Relaxed surfaces of SrCaFeTaO6 (P21)

Miller indices refer to the conventional cell with roughly a = 5.5 Å, b = 5.6 Å, c = 7.9 Å, beta = 90.0°. A slab's termination, or an adsorbate's site, needn't be the most stable one. Unless it was free, the lattice is the bulk crystal's, which may come from another functional.

A (100) slab (8 Ca, 8 Fe, 48 O, 8 Sr and 8 Ta atoms), relaxed in r2SCAN:
80
Lattice="5.5827 0 0 0 15.7094 0 0 0 26.087" pbc="T T F"
O 4.542 2.093 7.982
O 4.52 5.826 7.968
O 4.542 9.948 7.982
O 4.52 13.68 7.968
O 2.4 3.879 8.416
O 2.4 11.734 8.416
Sr 0.091 7.833 8.729
Sr 0.091 15.688 8.729
Ca 0.116 3.993 8.766
Ca 0.116 11.847 8.765
O 2.677 0.163 8.915
Fe 3.014 5.729 8.922
O 2.677 8.018 8.915
Fe 3.014 13.584 8.922
Ta 2.976 2.101 8.98
Ta 2.976 9.955 8.98
O 1.123 2.163 9.997
O 1.153 5.755 10.03
O 1.123 10.018 9.997
O 1.153 13.61 10.03
O 3.833 2.338 10.613
O 3.898 5.532 10.624
O 3.833 10.193 10.613
O 3.898 13.387 10.624
O 5.423 7.842 11.288
O 5.423 15.697 11.288
Fe 0.072 1.976 11.618
Ta 0.018 5.894 11.634
Sr 2.877 7.849 11.615
Fe 0.072 9.831 11.618
Ta 0.018 13.749 11.634
Sr 2.877 15.704 11.615
Ca 2.571 3.967 11.789
Ca 2.571 11.822 11.789
O 0.153 3.949 12.001
O 0.153 11.804 12.001
O 1.611 1.755 12.841
O 1.567 6.121 12.81
O 1.611 9.609 12.841
O 1.567 13.976 12.81
O 4.402 6.118 13.246
O 4.402 13.972 13.246
O 4.359 1.751 13.277
O 4.359 9.606 13.277
O 2.945 3.923 14.086
O 2.945 11.778 14.086
Ca 5.362 3.905 14.298
Ca 5.362 11.76 14.298
Sr 0.086 0.023 14.472
Ta 2.81 1.978 14.453
Fe 2.863 5.896 14.469
Sr 0.086 7.878 14.472
Ta 2.81 9.833 14.453
Fe 2.863 13.751 14.469
O 2.632 0.03 14.799
O 2.632 7.885 14.799
O 1.107 2.34 15.463
O 1.042 5.534 15.474
O 1.107 10.195 15.463
O 1.042 13.389 15.474
O 3.945 2.117 16.057
O 3.914 5.709 16.09
O 3.945 9.972 16.057
O 3.914 13.564 16.09
Ta 0.184 5.772 17.107
Ta 0.184 13.626 17.107
Fe 0.222 2.143 17.165
O 5.468 7.709 17.172
Fe 0.222 9.998 17.165
O 5.468 15.564 17.172
Ca 2.907 3.88 17.321
Ca 2.907 11.734 17.322
Sr 2.882 0.039 17.358
Sr 2.882 7.894 17.358
O 5.192 3.993 17.671
O 5.192 11.848 17.671
O 1.728 2.047 18.119
O 1.751 5.779 18.105
O 1.728 9.901 18.119
O 1.751 13.634 18.105

A (001) slab (8 Ca, 8 Fe, 48 O, 8 Sr and 8 Ta atoms), relaxed in r2SCAN with the first 32 atoms held:
80
Lattice="5.5827 0 0 0 11.0605 0 0 0 29.5105" pbc="T T F"
O 1.58 2.551 13.376
O 4.398 2.942 13.385
O 1.58 8.081 13.376
O 4.398 8.472 13.385
Ta 5.576 1.386 13.648
Fe 2.779 4.129 13.64
Ta 5.576 6.917 13.648
Fe 2.779 9.659 13.64
O 1.179 5.335 13.945
O 1.179 10.865 13.945
O 4 0.215 13.956
O 4 5.745 13.956
Ca 2.562 1.335 15.583
O 0.134 1.816 15.562
O 2.925 3.689 15.576
Ca 5.353 4.171 15.555
Ca 2.562 6.865 15.583
O 0.134 7.347 15.562
O 2.925 9.219 15.576
Ca 5.353 9.701 15.555
O 3.971 0.17 17.193
O 1.209 5.291 17.182
O 3.971 5.701 17.193
O 1.209 10.821 17.182
Fe 5.57 1.377 17.498
Ta 2.785 4.119 17.49
Fe 5.57 6.907 17.498
Ta 2.785 9.649 17.49
O 1.607 2.564 17.753
O 4.371 2.955 17.761
O 1.607 8.094 17.753
O 4.371 8.485 17.761
O 0.184 1.748 7.671
O 2.974 3.728 7.706
O 0.184 7.279 7.671
O 2.974 9.258 7.706
Ca 2.451 1.485 7.942
Ca 5.347 3.942 7.941
Ca 2.451 7.016 7.942
Ca 5.347 9.472 7.941
O 3.901 0.233 9.348
O 1.157 5.255 9.334
O 3.901 5.764 9.348
O 1.157 10.785 9.334
Fe 5.524 1.367 9.539
Fe 5.524 6.897 9.539
Ta 2.767 4.154 9.609
Ta 2.767 9.684 9.609
O 1.634 2.555 9.855
O 4.408 3.009 9.874
O 1.634 8.085 9.855
O 4.408 8.539 9.874
O 2.753 4.447 11.597
O 2.753 9.977 11.597
O 5.537 1.06 11.681
Sr 2.947 1.416 11.664
Sr 0.152 4.109 11.671
O 5.537 6.59 11.681
Sr 2.947 6.947 11.664
Sr 0.152 9.639 11.671
O 0.018 1.097 19.523
O 2.781 4.422 19.463
O 0.018 6.627 19.523
O 2.781 9.952 19.463
Sr 2.861 1.41 19.639
Sr 0.069 4.081 19.624
Sr 2.861 6.94 19.639
Sr 0.069 9.611 19.624
O 1.423 2.736 21.334
O 4.251 2.749 21.333
O 1.423 8.266 21.334
O 4.251 8.279 21.333
Ta 0.041 1.31 21.392
Fe 2.831 4.167 21.404
Ta 0.041 6.84 21.392
Fe 2.831 9.698 21.404
O 1.426 0.001 21.645
O 4.233 0.002 21.639
O 1.426 5.531 21.645
O 4.233 5.532 21.639

A (010) slab (8 Ca, 8 Fe, 48 O, 8 Sr and 8 Ta atoms), relaxed in r2SCAN with the first 32 atoms held:
80
Lattice="9.6015 0 0 3.2404 9.0483 0 0 0 26.1943" pbc="T T F"
Ca 2.424 3.356 11.473
Ca 8.845 7.88 11.473
Ta 2.443 0.013 11.696
Fe 5.588 2.235 11.69
O 7.06 3.675 11.661
Ta 8.864 4.537 11.696
Fe 12.009 6.759 11.69
O 3.879 8.199 11.661
O 4.257 0.762 11.837
O 10.678 5.286 11.837
Sr 8.786 1.159 11.851
Sr 5.605 5.683 11.851
O 1.777 1.478 12.882
O 4.399 3.376 12.912
O 8.198 6.002 12.882
O 10.82 7.9 12.912
O 6.479 1.411 13.309
O 9.312 3.428 13.283
O 3.298 5.935 13.309
O 6.131 7.953 13.283
Ca 3.997 1.168 14.265
Ca 10.418 5.692 14.265
O 8.963 0.849 14.452
Fe 0.833 2.289 14.481
Ta 3.978 4.511 14.487
O 5.782 5.373 14.452
Fe 7.254 6.813 14.481
Ta 10.399 9.036 14.487
Sr 7.237 3.365 14.642
O 2.164 3.762 14.628
Sr 4.056 7.889 14.642
O 8.585 8.286 14.628
O 9.497 3.746 7.936
O 6.316 8.27 7.935
O 6.177 1.372 7.963
O 2.996 5.896 7.963
O 2.617 3.226 8.644
O 9.038 7.75 8.644
O 8.915 0.871 8.68
Ca 3.918 1.214 8.739
O 5.734 5.395 8.68
Ca 10.339 5.738 8.74
Ta 7.131 0.117 8.934
Fe 10.331 2.462 8.86
Sr 7.268 3.46 8.921
Ta 3.95 4.642 8.934
Fe 7.15 6.987 8.86
Sr 4.088 7.984 8.921
O 4.843 3.053 10.02
O 11.264 7.577 10.02
O 1.963 1.048 10.085
O 8.384 5.572 10.085
O 6.663 0.872 10.57
O 9.685 3.099 10.57
O 3.482 5.396 10.57
O 6.505 7.623 10.57
O 2.075 1.017 15.549
O 4.71 2.973 15.537
O 8.496 5.541 15.549
O 11.131 7.498 15.537
O 6.718 1.01 16.125
O 3.538 5.534 16.125
O 9.653 3.037 16.173
O 6.473 7.561 16.173
Ca 2.433 3.444 17.132
Ca 8.854 7.968 17.132
Ta 2.415 0.163 17.177
Fe 5.421 2.328 17.234
Ta 8.836 4.687 17.177
Fe 11.842 6.852 17.235
O 7.283 3.479 17.356
O 4.103 8.003 17.356
O 4.252 0.689 17.535
O 10.673 5.213 17.535
Sr 8.775 1.088 17.585
Sr 5.594 5.612 17.586
O 1.608 1.492 18.187
O 4.499 3.522 18.19
O 8.029 6.016 18.187
O 10.92 8.046 18.19

A (110) slab (12 Ca, 12 Fe, 72 O, 12 Sr and 12 Ta atoms), relaxed in r2SCAN with the first 40 atoms held:
120
Lattice="11.1066 0 0 -0.0049 11.1148 0 0 0 25.6429" pbc="T T F"
O 0.887 2.362 11.637
O 3.139 4.688 11.629
O 6.438 7.919 11.637
O 8.69 10.245 11.629
O 6.068 5.08 11.663
O 0.344 5.212 11.698
O 0.512 10.637 11.663
O 5.895 10.769 11.698
Ta 7.538 0.723 11.906
Ta 2.059 0.769 11.926
Fe 4.78 3.493 11.918
Fe 10.374 3.55 11.906
Ta 1.982 6.28 11.906
Ta 7.61 6.326 11.926
Fe 4.818 9.108 11.906
Fe 10.331 9.05 11.918
O 9.116 1.934 12.119
O 3.56 7.491 12.119
O 6.353 2.291 12.195
O 8.79 4.774 12.202
O 0.798 7.849 12.195
O 3.234 10.332 12.202
O 3.556 1.978 12.332
O 9.107 7.536 12.332
Ca 4.904 0.618 13.749
Ca 2.111 3.452 13.698
Ca 10.455 6.176 13.749
Ca 7.662 9.01 13.698
O 7.518 0.32 13.864
O 1.648 0.794 13.87
O 10.787 3.582 13.914
O 4.736 3.894 13.901
O 1.962 5.878 13.864
O 7.199 6.351 13.87
O 5.231 9.139 13.914
O 10.287 9.452 13.901
Sr 10.277 0.819 14.014
Sr 7.464 3.631 13.965
Sr 4.722 6.376 14.014
Sr 1.908 9.188 13.965
O 9.022 2.097 7.746
O 3.466 7.654 7.746
O 6.152 2.084 7.789
O 3.379 2.184 7.79
O 9.042 4.923 7.814
O 0.596 7.642 7.789
O 8.93 7.741 7.79
O 3.487 10.48 7.814
Fe 2.08 0.728 8.088
Fe 7.6 0.761 8.056
Ta 4.813 3.438 8.097
Ta 10.297 3.484 8.083
Fe 2.045 6.318 8.056
Fe 7.631 6.285 8.088
Ta 4.741 9.041 8.083
Ta 10.364 8.996 8.097
O 0.647 2.133 8.229
O 0.659 4.846 8.221
O 3.436 4.868 8.221
O 6.19 4.868 8.211
O 6.198 7.69 8.229
O 0.634 10.426 8.211
O 6.21 10.403 8.221
O 8.987 10.426 8.221
Ca 4.892 0.661 9.642
Ca 10.443 6.218 9.642
Ca 2.056 3.457 9.667
Ca 7.607 9.015 9.667
Sr 10.29 0.769 9.896
O 7.559 1.074 9.95
O 4.802 3.089 9.937
O 10.016 3.497 9.927
Sr 4.735 6.327 9.896
O 2.003 6.631 9.95
O 10.353 8.647 9.937
O 4.46 9.055 9.926
O 2.489 0.751 9.981
Sr 7.504 3.591 9.986
O 8.04 6.308 9.981
Sr 1.949 9.148 9.986
O 5.861 1.91 15.601
O 8.807 2.356 15.637
O 3.099 2.454 15.584
O 9.224 5.176 15.594
O 0.306 7.468 15.601
O 3.252 7.913 15.637
O 8.65 8.012 15.584
O 3.668 10.734 15.594
Ta 4.738 3.536 15.849
Ta 10.289 9.094 15.849
Fe 2.013 0.753 15.898
Ta 10.37 3.58 15.894
Fe 7.564 6.311 15.898
Ta 4.814 9.138 15.894
Fe 7.512 0.762 15.991
O 6.343 4.693 16.033
Fe 1.956 6.319 15.991
O 0.787 10.251 16.033
O 0.409 1.987 16.147
O 3.576 5.121 16.112
O 5.959 7.544 16.147
O 9.127 10.679 16.112
O 0.781 4.745 16.304
O 6.332 10.302 16.304
Ca 4.769 0.776 17.48
Ca 2.144 3.212 17.481
Ca 10.32 6.333 17.48
Ca 7.695 8.769 17.481
O 2.386 0.855 17.798
Sr 10.052 0.954 17.81
O 4.627 3.168 17.781
O 9.975 3.548 17.835
Sr 7.541 3.607 17.822
O 7.937 6.412 17.798
Sr 4.496 6.511 17.81
O 10.178 8.726 17.781
O 4.419 9.105 17.835
Sr 1.985 9.164 17.822
O 7.565 1.169 17.874
O 2.009 6.726 17.874

A (112) slab (16 Ca, 16 Fe, 96 O, 16 Sr and 16 Ta atoms), relaxed in r2SCAN with the first 64 atoms held:
160
Lattice="11.1066 0 0 0.1133 15.7159 0 0 0 26.219" pbc="T T F"
O 10.376 0.951 11.276
O 10.433 8.809 11.276
Ca 7.762 1.064 11.575
Ca 7.775 5.043 11.631
Ca 7.818 8.922 11.575
Ca 7.832 12.901 11.631
O 4.506 0.942 11.75
Ta 4.917 2.886 11.736
Ta 10.396 2.906 11.691
Fe 4.931 6.835 11.739
Fe 10.444 6.823 11.682
O 4.563 8.8 11.75
Ta 4.973 10.744 11.736
Ta 10.453 10.764 11.691
Fe 4.988 14.693 11.739
Fe 10.501 14.681 11.682
Sr 2.029 0.797 11.774
Sr 2.022 4.775 11.808
O 5.344 4.827 11.759
Sr 2.085 8.655 11.774
Sr 2.078 12.633 11.808
O 5.401 12.685 11.759
O 10.401 4.838 12.072
O 10.457 12.696 12.072
O 6.414 2.472 12.944
O 0.867 2.686 12.9
O 8.803 7.105 12.879
O 6.47 10.33 12.944
O 0.924 10.544 12.9
O 8.86 14.963 12.879
O 3.347 6.531 12.962
O 3.404 14.389 12.962
O 9.211 2.607 13.257
O 3.745 3.165 13.332
O 0.625 7.068 13.271
O 9.268 10.465 13.257
O 3.801 11.023 13.332
O 0.682 14.926 13.271
O 6.008 7.033 13.402
O 6.065 14.891 13.402
O 7.626 4.863 14.055
O 7.683 12.721 14.055
Ca 4.969 1.097 14.409
Ca 5.012 4.976 14.354
Ca 5.025 8.955 14.409
Ca 5.069 12.834 14.354
O 2.538 0.881 14.537
Fe 2.125 2.889 14.518
Fe 7.638 2.877 14.461
O 1.757 4.854 14.528
Ta 2.167 6.798 14.515
Ta 7.646 6.818 14.469
O 2.595 8.739 14.537
Fe 2.182 10.747 14.518
Fe 7.695 10.735 14.461
O 1.813 12.712 14.528
Ta 2.224 14.655 14.515
Ta 7.703 14.676 14.469
Sr 10.322 0.829 14.586
Sr 10.386 4.709 14.553
Sr 10.379 8.687 14.586
Sr 10.442 12.567 14.553
O 7.594 0.892 14.85
O 7.651 8.75 14.85
O 3.735 2.862 7.864
O 6.076 6.972 7.924
O 3.792 10.72 7.864
O 6.133 14.83 7.924
O 9.443 3.016 7.999
O 0.257 6.966 8.012
O 9.5 10.874 7.999
O 0.314 14.824 8.012
O 1.98 4.923 8.616
O 2.036 12.781 8.616
Sr 4.88 4.772 8.813
Ca 10.495 4.836 8.777
Sr 4.936 12.63 8.813
Ca 10.552 12.694 8.777
Sr 4.694 0.937 8.92
Ca 10.438 1.132 8.859
Fe 2.298 2.959 8.938
O 7.443 4.875 8.924
Sr 4.751 8.795 8.92
Ca 10.495 8.99 8.859
Fe 2.354 10.817 8.938
O 7.499 12.733 8.924
O 1.996 0.925 9.028
O 8.052 0.853 9.003
Fe 7.924 2.967 8.988
Ta 1.837 6.809 9.002
O 8.109 8.711 9.003
O 2.053 8.783 9.028
Fe 7.981 10.825 8.988
Ta 1.893 14.667 9.002
Ta 7.531 6.862 9.06
Ta 7.587 14.72 9.06
O 3.695 6.703 9.934
O 3.751 14.561 9.934
O 6.042 2.654 10.102
O 0.412 3.137 10.072
O 9.284 6.42 10.064
O 6.099 10.512 10.102
O 0.469 10.995 10.072
O 9.34 14.278 10.064
O 3.314 3.115 10.586
O 0.992 6.642 10.634
O 3.371 10.973 10.586
O 1.048 14.5 10.634
O 8.706 3.112 10.722
O 6.612 7.061 10.671
O 8.762 10.97 10.722
O 6.668 14.919 10.671
O 5.932 3.147 15.512
O 5.989 11.005 15.512
O 0.487 2.645 15.592
O 3.735 6.382 15.582
O 9.273 6.636 15.588
O 0.544 10.502 15.592
O 3.791 14.239 15.582
O 9.33 14.494 15.588
O 6.528 6.554 16.108
O 1.029 7.039 16.123
O 6.585 14.412 16.108
O 1.085 14.897 16.123
O 8.87 3.114 16.16
O 8.927 10.972 16.16
O 3.166 3.043 16.29
O 3.223 10.901 16.29
O 4.783 0.943 16.941
O 4.84 8.801 16.941
Ta 5.02 2.93 17.121
Ta 5.076 10.788 17.121
Ca 2.272 0.914 17.182
Ta 10.734 2.836 17.22
Fe 4.656 6.757 17.2
Ca 2.329 8.772 17.182
Ta 10.791 10.694 17.22
Fe 4.712 14.615 17.2
O 10.195 0.979 17.331
O 10.759 4.814 17.31
Ca 2.182 5 17.283
Fe 10.263 6.758 17.279
O 10.251 8.837 17.331
O 10.815 12.672 17.31
Ca 2.238 12.858 17.283
Fe 10.319 14.616 17.279
Sr 7.656 0.777 17.383
Sr 7.713 8.635 17.383
Sr 7.641 4.83 17.509
Sr 7.697 12.688 17.509
O 4.861 4.79 17.591
O 4.918 12.648 17.591
O 3.138 6.908 18.173
O 3.195 14.766 18.173
O 1.139 2.71 18.251
O 6.476 2.706 18.265
O 1.196 10.568 18.251
O 6.532 10.564 18.265
O 8.832 6.695 18.363
O 8.889 14.553 18.363

A (11-2) slab (16 Ca, 16 Fe, 96 O, 16 Sr and 16 Ta atoms), relaxed in r2SCAN with the first 64 atoms held:
160
Lattice="11.1148 0 0 -0.0967 15.716 0 0 0 26.238" pbc="T T F"
O 0.619 4.992 11.295
O 0.571 12.85 11.295
Ca 9.109 0.85 11.643
Ca 9.14 4.829 11.627
Ca 9.061 8.708 11.643
Ca 9.092 12.687 11.627
Fe 0.651 2.987 11.723
Ta 0.629 6.936 11.709
Fe 0.602 10.845 11.723
Ta 0.581 14.794 11.709
O 6.684 1.016 11.789
Sr 3.373 1.118 11.841
Fe 6.266 2.999 11.763
O 5.864 4.982 11.792
Sr 3.382 5.096 11.805
Ta 6.233 6.916 11.783
O 6.635 8.874 11.789
Sr 3.324 8.976 11.841
Fe 6.217 10.857 11.763
O 5.815 12.84 11.792
Sr 3.334 12.954 11.805
Ta 6.184 14.774 11.783
O 0.653 1.024 12.105
O 0.604 8.883 12.105
O 10.15 6.655 12.882
O 10.102 14.514 12.882
O 2.267 3.209 12.98
O 7.779 3.422 12.985
O 4.664 7.214 12.965
O 2.218 11.067 12.98
O 7.731 11.28 12.985
O 4.615 15.072 12.965
O 10.541 3.294 13.304
O 1.875 6.684 13.253
O 10.492 11.152 13.304
O 1.827 14.542 13.253
O 5.07 2.722 13.406
O 7.301 6.72 13.423
O 5.022 10.58 13.406
O 7.252 14.578 13.423
O 8.978 1.083 14.072
O 8.93 8.941 14.072
Ca 6.384 0.92 14.404
Ca 6.305 4.799 14.419
Ca 6.336 8.778 14.404
Ca 6.256 12.657 14.419
Ta 8.989 3.027 14.485
Fe 3.462 6.948 14.539
Fe 8.962 6.936 14.499
Ta 8.94 10.885 14.485
Fe 3.413 14.806 14.539
Fe 8.913 14.794 14.499
O 3.108 1.073 14.569
Sr 0.626 1.187 14.582
Ta 3.477 3.007 14.56
O 3.88 4.965 14.566
Sr 0.569 5.067 14.617
O 3.06 8.931 14.569
Sr 0.578 9.045 14.582
Ta 3.429 10.865 14.56
O 3.831 12.823 14.566
Sr 0.52 12.925 14.617
O 8.963 4.973 14.882
O 8.915 12.832 14.882
O 5.056 3.049 7.893
O 5.008 10.907 7.893
O 1.549 6.805 7.993
O 7.36 6.829 7.974
O 1.5 14.663 7.993
O 7.311 14.687 7.974
O 10.813 2.87 8.059
O 10.765 10.727 8.059
O 3.344 1.039 8.676
O 3.296 8.897 8.676
Ca 0.814 0.934 8.818
Sr 6.301 1.012 8.832
Ca 0.765 8.792 8.818
Sr 6.253 8.87 8.832
O 8.824 1.085 8.937
Ca 0.698 4.911 8.911
Sr 6.132 5.055 8.945
Fe 3.086 6.925 8.938
O 8.776 8.943 8.937
Ca 0.65 12.769 8.911
Sr 6.084 12.913 8.945
Fe 3.038 14.783 8.938
Ta 3.611 2.939 9.041
Fe 8.808 6.864 9.037
Ta 3.563 10.797 9.041
Fe 8.759 14.722 9.037
Ta 9.257 2.95 9.094
O 3.323 4.901 9.055
O 9.369 4.939 9.058
Ta 9.208 10.808 9.094
O 3.274 12.759 9.055
O 9.32 12.797 9.058
O 1.791 2.785 10.036
O 7.405 3.202 9.962
O 1.742 10.643 10.036
O 7.357 11.06 9.962
O 5.1 7.07 10.141
O 10.602 7.298 10.142
O 5.052 14.928 10.142
O 10.554 15.156 10.142
O 4.614 2.817 10.599
O 2.257 7.128 10.64
O 4.565 10.675 10.599
O 2.209 14.986 10.64
O 10.042 2.778 10.762
O 7.91 6.671 10.754
O 9.993 10.636 10.762
O 7.861 14.529 10.754
O 7.309 2.773 15.523
O 7.261 10.631 15.523
O 1.851 3.261 15.631
O 5.076 7.326 15.57
O 1.802 11.119 15.631
O 5.027 15.184 15.57
O 10.622 7.114 15.673
O 10.574 14.972 15.673
O 10.128 2.773 16.075
O 10.079 10.631 16.075
O 4.536 2.85 16.225
O 2.287 6.708 16.228
O 4.487 10.708 16.225
O 2.239 14.566 16.228
O 7.821 7.166 16.269
O 7.773 15.024 16.269
O 6.136 5.051 16.991
O 6.087 12.909 16.991
Fe 6.391 3.004 17.214
Ca 3.546 4.889 17.225
Ta 5.954 7.021 17.156
Fe 6.343 10.862 17.214
Ca 3.497 12.747 17.225
Ta 5.905 14.879 17.156
Ta 0.499 6.982 17.25
Ta 0.451 14.84 17.25
O 1.026 1.012 17.36
Ca 3.45 1.097 17.379
Fe 1.049 3.083 17.357
O 0.489 4.994 17.378
Sr 8.961 5.035 17.395
O 0.978 8.87 17.36
Ca 3.402 8.955 17.379
Fe 1 10.941 17.357
O 0.44 12.852 17.378
Sr 8.913 12.893 17.395
O 6.226 1.024 17.636
Sr 8.895 1.175 17.57
O 6.177 8.882 17.636
Sr 8.847 9.033 17.57
O 4.406 6.856 18.186
O 4.358 14.714 18.186
O 2.579 3.105 18.286
O 7.816 3.191 18.306
O 2.531 10.963 18.286
O 7.768 11.049 18.306
O 10.171 7.083 18.406
O 10.123 14.941 18.406
